Relaxed crystal structures

CuPdO2 (I4122), relaxed in r2SCAN:
{"group": "I4_122", "cell": {"a": 4.203, "c": 10.493}, "sites": [["Cu", "4a", 0, 0, 0], ["Pd", "4b", 0, 0, 0.5], ["O", "8f", 0.2357, 0.25, 0.125]]}

CuPtO2 (I4122), relaxed in r2SCAN:
{"group": "I4_122", "cell": {"a": 4.246, "c": 10.48}, "sites": [["Cu", "4a", 0, 0, 0], ["Pt", "4b", 0, 0, 0.5], ["O", "8f", 0.2389, 0.25, 0.125]]}

CuPdO2 (I41/amd), relaxed in r2SCAN:
{"group": "I4_1/amd", "origin": 2, "cell": {"a": 5.971, "c": 10.446}, "sites": [["Cu", "8c", 0, 0, 0], ["Pd", "8d", 0, 0, 0.5], ["O", "16g", 0.2401, 0.4901, 0.875]]}

Cu2ThO4 (I41/a), relaxed in r2SCAN:
{"group": "I4_1/a", "origin": 2, "cell": {"a": 5.775, "c": 9.987}, "sites": [["Cu", "8c", 0, 0, 0], ["Th", "4b", 0, 0.25, 0.625], ["O", "16f", 0.2939, 0.1017, 0.0725]]}
